Relaxed surfaces of Ca4Sb2S (I-42d)

Miller indices refer to the conventional cell with roughly a = 9.2 Å, c = 9.5 Å. A slab's termination, or an adsorbate's site, needn't be the most stable one. Unless it was free, the lattice is the bulk crystal's, which may come from another functional.

A (100) slab (24 Ca, 6 S and 12 Sb atoms), relaxed in r2SCAN+rVV10 with the first 16 atoms held:
42
Lattice="9.1061 0 0 0 9.4183 0 0 0 28.6791" pbc="T T F"
Ca 7.373 4.199 12.063
Ca 6.286 7.574 12.063
Sb 6.83 1.177 12.578
Ca 0.646 0.51 13.15
Ca 3.907 1.844 13.15
Sb 1.161 3.532 13.693
Sb 3.392 8.241 13.693
Ca 3.907 5.22 14.237
Ca 0.646 6.553 14.237
Sb 6.83 5.886 14.809
Ca 7.373 2.865 15.323
Ca 6.286 8.908 15.323
S 0 0 15.97
S 4.553 2.355 15.97
Ca 1.733 2.865 16.616
Ca 2.82 8.908 16.616
Ca 3.363 8.718 7.661
Sb 2.33 5.948 8.056
Ca 8.613 6.471 8.842
Ca 5.162 5.369 8.852
Sb 6.118 8.323 8.874
Sb 7.725 3.585 9.006
Ca 8.499 0.702 9.797
Ca 5.307 1.821 9.909
Sb 2.398 0.973 10.12
Ca 1.724 3.907 10.443
Ca 2.661 7.396 10.879
S 4.496 4.632 11.493
S 9.041 7.184 11.563
Sb 2.273 5.887 16.971
Ca 5.125 5.245 17.579
Ca 8.521 6.518 17.563
Sb 7.787 3.517 18.47
Sb 5.866 8.253 18.454
Ca 8.58 0.423 18.791
Ca 5.093 1.9 18.769
Sb 2.279 1.19 19.349
Ca 1.588 4.283 19.829
Ca 2.964 7.517 19.833
S 4.249 5.01 20.293
S 0.285 6.816 20.265
Ca 6.825 5.898 20.493

A (100) slab (24 Ca, 6 S and 12 Sb atoms), relaxed in r2SCAN+rVV10:
42
Lattice="9.1061 0 0 0 9.4183 0 0 0 28.6791" pbc="T T F"
S 4.15 2.585 7.906
Ca 1.617 3.359 8.201
Ca 3.504 9.305 8.176
Sb 2.24 6.369 8.573
Ca 5.017 5.158 9.056
Ca 8.511 6.543 9.513
Sb 7.864 3.607 9.581
Sb 5.96 8.252 9.624
Ca 5.178 1.969 10.402
Ca 8.361 0.704 10.498
Sb 2.188 1.277 10.866
Ca 2.788 7.745 11.343
Ca 1.785 4.348 11.472
S 4.567 4.679 12.032
S 0.027 7.02 12.191
Ca 7.401 4.199 12.648
Ca 6.26 7.578 12.667
Sb 6.813 1.193 13.257
Ca 0.657 0.507 13.779
Ca 3.895 1.852 13.827
Sb 1.161 3.532 14.34
Sb 3.407 8.241 14.34
Ca 3.895 5.211 14.852
Ca 0.657 6.557 14.9
Sb 6.813 5.871 15.422
Ca 7.401 2.865 16.031
Ca 6.26 8.904 16.012
S 0.027 0.044 16.488
S 4.567 2.385 16.647
Ca 1.785 2.716 17.207
Ca 2.788 8.737 17.336
Sb 2.188 5.787 17.814
Ca 8.361 6.36 18.181
Ca 5.178 5.094 18.277
Sb 7.864 3.456 19.099
Sb 5.96 8.231 19.055
Ca 8.511 0.521 19.166
Ca 5.017 1.906 19.623
Sb 2.24 0.695 20.106
Ca 1.617 3.705 20.478
Ca 3.504 7.177 20.503
S 4.15 4.479 20.773

A (100) slab (24 Ca, 6 S and 12 Sb atoms), relaxed in r2SCAN+rVV10 with the first 14 atoms held:
42
Lattice="9.1061 0 0 0 9.4183 0 0 0 28.1645" pbc="T T F"
Sb 2.277 5.886 12.063
Ca 5.199 5.22 12.635
Ca 8.46 6.553 12.635
Sb 7.945 3.532 13.178
Sb 5.714 8.241 13.178
Ca 8.46 0.51 13.722
Ca 5.199 1.844 13.722
Sb 2.277 1.177 14.294
Ca 1.733 4.199 14.809
Ca 2.82 7.574 14.809
S 4.553 4.709 15.455
S 0 7.064 15.455
Ca 7.373 4.199 16.101
Ca 6.286 7.574 16.101
Sb 6.83 1.177 7.486
Ca 0.554 0.577 8.304
Ca 3.999 1.778 8.304
Sb 1.394 3.495 8.456
Sb 3.159 8.277 8.456
Ca 3.937 5.415 9.199
Ca 0.616 6.358 9.199
Sb 6.83 5.886 9.923
Ca 7.345 2.929 10.079
Ca 6.314 8.844 10.079
S 0.014 0.018 11.061
S 4.539 2.336 11.061
Ca 1.726 2.868 11.469
Ca 2.827 8.905 11.469
Sb 6.83 1.177 16.864
Ca 0.67 0.612 17.172
Ca 3.883 1.743 17.172
Sb 1.323 3.6 17.83
Sb 3.23 8.172 17.83
Ca 4.015 5.285 18.101
Ca 0.538 6.488 18.101
Sb 6.83 5.886 18.962
Ca 7.594 2.88 19.453
Ca 6.065 8.893 19.453
S 0.188 0.865 20.362
S 4.365 1.49 20.362
Ca 2.096 2.918 20.638
Ca 2.457 8.855 20.638

A (112) slab (24 Ca, 6 S and 12 Sb atoms), relaxed in r2SCAN+rVV10 with the first 18 atoms held:
42
Lattice="7.9772 0 0 0 12.8779 0 0 0 26.139" pbc="T T F"
Ca 5.906 1.683 11.027
Ca 1.917 7.976 11.027
Ca 0.577 3.988 11.311
Ca 4.565 5.671 11.311
Ca 7.146 11.195 11.934
Ca 3.158 11.341 11.934
Sb 0.904 0.789 12.377
Sb 4.893 8.87 12.377
Ca 3.293 2.451 13.298
Sb 6.166 4.008 13.308
Sb 2.178 5.65 13.308
Ca 7.282 7.207 13.298
S 4.835 0 13.793
S 0.846 9.658 13.793
Ca 7.114 1.537 14.828
Ca 3.126 8.121 14.828
Ca 5.774 10.427 15.112
Ca 1.785 12.11 15.112
Ca 3.221 10 7.837
Ca 7.21 12.536 7.837
Sb 7.923 2.55 8.246
Sb 3.934 7.109 8.246
Ca 5.849 4.699 8.384
Ca 1.861 4.959 8.384
Sb 0.837 10.513 9.412
Sb 4.825 12.023 9.412
Ca 2.258 0.993 9.546
Ca 6.247 8.665 9.546
S 3.746 3.374 9.893
S 7.734 6.285 9.893
Ca 4.319 4.77 16.005
Ca 0.33 4.888 16.005
Sb 2.241 2.36 16.181
Sb 6.23 7.298 16.181
Ca 4.634 0.614 17.066
Ca 0.645 9.045 17.066
Sb 3.372 10.572 17.126
Sb 7.36 11.964 17.126
S 6.245 3.016 17.164
S 2.256 6.643 17.164
Ca 0.265 1.642 18.241
Ca 4.253 8.017 18.241

A (001) slab (24 Ca, 6 S and 12 Sb atoms), relaxed in r2SCAN+rVV10 with the first 16 atoms held:
42
Lattice="9.1061 0 0 0 9.1061 0 0 0 29.1475" pbc="T T F"
Ca 6.286 3.907 12.219
Ca 2.82 5.199 12.219
S 0 4.553 12.73
Ca 0.646 1.733 13.24
Ca 8.46 7.373 13.24
Sb 6.83 1.161 13.907
Sb 2.277 7.945 13.907
Ca 3.907 1.733 14.574
Ca 5.199 7.373 14.574
S 4.553 4.553 15.084
Ca 7.373 3.907 15.594
Ca 1.733 5.199 15.594
Sb 1.161 2.277 16.261
Sb 7.945 6.83 16.261
Ca 7.373 0.646 16.928
Ca 1.733 8.46 16.928
Ca 7.525 1.038 7.844
S 5.056 0.187 8.329
Ca 5.04 6.527 8.586
Ca 4.105 2.857 8.678
Sb 6.999 3.879 8.766
Sb 2.203 5.582 8.996
Ca 8.512 6.454 9.871
S 8.962 0.232 10.055
Ca 0.591 3.132 10.155
Ca 2.678 8.465 10.701
Ca 6.173 0.601 10.984
Sb 3.375 2.245 11.52
Sb 5.716 6.8 11.528
S 4.551 0.001 16.883
Ca 3.94 2.638 17.94
Ca 5.168 6.472 17.942
Sb 6.821 3.521 18.71
Sb 2.287 5.589 18.71
S 0.001 0.002 19.305
Ca 0.732 2.661 19.36
Ca 8.376 6.448 19.36
Ca 6.359 0.959 20.53
Ca 2.75 8.151 20.529
Ca 4.555 4.555 20.868
Sb 3.324 1.894 20.962
Sb 5.784 7.216 20.963

A (211) slab (24 Ca, 6 S and 12 Sb atoms), relaxed in r2SCAN+rVV10 with the first 16 atoms held:
42
Lattice="7.9772 0 0 0.3626 13.0956 0 0 0 26.1901" pbc="T T F"
Ca 1.542 4.695 11.204
Ca 5.697 6.477 11.248
Ca 7.237 12.089 11.61
Ca 3.248 12.16 11.736
S 1.209 1.439 12.161
Sb 5.437 9.608 12.151
Ca 6.906 3.096 12.99
Sb 3.93 4.711 13.104
S 7.977 6.332 13.095
Ca 3.049 7.858 13.116
Sb 5.139 0.594 13.544
Sb 1.448 10.415 13.581
Ca 2.751 2.213 14.539
Ca 7.038 8.686 14.581
Ca 4.322 11.171 14.942
Ca 0.5 12.953 14.986
Ca 3.286 0.252 7.837
Sb 2.426 3.158 8.181
Ca 4.528 5.418 8.215
Ca 0.449 5.722 8.159
S 6.419 7.605 8.613
Sb 1.616 11.488 9.111
Ca 4.406 9.584 9.259
Ca 0.135 1.347 9.379
S 5.546 12.976 9.63
Sb 2.648 7.163 9.826
Sb 6.64 3.914 9.914
Ca 0.278 8.949 10.4
Ca 4.184 2.249 10.78
Ca 5.588 5.589 15.48
Ca 1.733 5.52 15.586
S 3.91 8.188 15.868
Sb 7.816 2.951 16.02
S 2.913 12.929 16.516
Ca 5.234 1.082 16.71
Ca 1.53 9.783 16.716
Sb 6.808 11.347 17.128
Sb 7.842 7.133 17.398
Sb 3.888 3.87 17.654
Ca 1.752 1.794 18.033
Ca 5.495 8.82 17.951
Ca 6.783 4.514 18.441
